Relaxed surfaces of ZrBr (R-3m)

Miller indices refer to the conventional cell with roughly a = 3.5 Å, c = 28.1 Å. A slab's termination, or an adsorbate's site, needn't be the most stable one. Unless it was free, the lattice is the bulk crystal's, which may come from another functional.

A (0001) slab (2 Br and 2 Zr atoms), relaxed in r2SCAN+D4:
4
Lattice="3.5257 0 0 -1.7629 3.0534 0 0 0 21.1" pbc="T T F"
Br 0 0 7.499
Zr 1.763 1.018 9.382
Zr 0 2.036 11.718
Br 0 0 13.601

A (0001) slab with OH added as an adsorbate (6 Br, 1 H, 1 O and 6 Zr atoms), relaxed in r2SCAN+D4 with the first 6 atoms held:
14
Lattice="0 6.1067 0 -5.2886 3.0534 0 0 0 21.1" pbc="T T F"
Br 0 0 6.249
Br -1.763 3.053 6.249
Br -3.526 6.107 6.249
Zr -1.763 1.018 8.132
Zr -3.526 4.071 8.132
Zr 0 4.071 8.132
Zr -0.006 2.036 10.411
Zr -3.529 8.137 10.411
Zr -1.765 5.088 11.106
Br -1.779 2.578 12.328
Br -4.885 3.287 12.315
Br -3.946 6.332 12.328
O -1.688 5.132 13.177
H -2.378 4.736 13.717

A (0001) slab with OH added as an adsorbate (6 Br, 1 H, 1 O and 6 Zr atoms), relaxed in r2SCAN+D4 with the first 6 atoms held:
14
Lattice="0 6.1067 0 -5.2886 3.0534 0 0 0 21.1" pbc="T T F"
Br 0 0 6.249
Br -1.763 3.053 6.249
Br -3.526 6.107 6.249
Zr -1.763 1.018 8.132
Zr -3.526 4.071 8.132
Zr 0 4.071 8.132
Zr -3.525 2.036 10.501
Zr 0 2.033 10.501
Zr -1.763 5.089 10.501
Br 0 0 12.341
Br -1.77 3.049 12.339
Br -3.519 6.103 12.339
O 0 4.095 14.286
H 0 4.31 15.226

A (0001) slab with OH added as an adsorbate (6 Br, 1 H, 1 O and 6 Zr atoms), relaxed in r2SCAN+D4 with the first 6 atoms held:
14
Lattice="0 6.1067 0 -5.2886 3.0534 0 0 0 21.1" pbc="T T F"
Br 0 0 6.249
Br -1.763 3.053 6.249
Br -3.526 6.107 6.249
Zr -1.763 1.018 8.132
Zr -3.526 4.071 8.132
Zr 0 4.071 8.132
O -1.768 7.117 10.308
Zr -1.763 4.869 10.555
Zr -5.107 5.192 10.551
Zr -3.714 8.248 10.553
H -1.767 7.126 11.297
Br -1.765 3.021 12.52
Br -3.508 6.114 12.51
Br -0.024 6.115 12.517

A (0001) slab (6 Br and 6 Zr atoms), relaxed in r2SCAN+D4 with the first 6 atoms held:
12
Lattice="0 6.1067 0 -5.2886 3.0534 0 0 0 21.1" pbc="T T F"
Br 0 0 6.249
Br -1.763 3.053 6.249
Br -3.526 6.107 6.249
Zr -1.763 1.018 8.132
Zr -3.526 4.071 8.132
Zr 0 4.071 8.132
Zr -3.523 2.034 10.464
Zr 0 2.039 10.464
Zr -1.766 5.087 10.465
Br 0 0 12.339
Br -1.763 3.054 12.352
Br -3.526 6.108 12.352
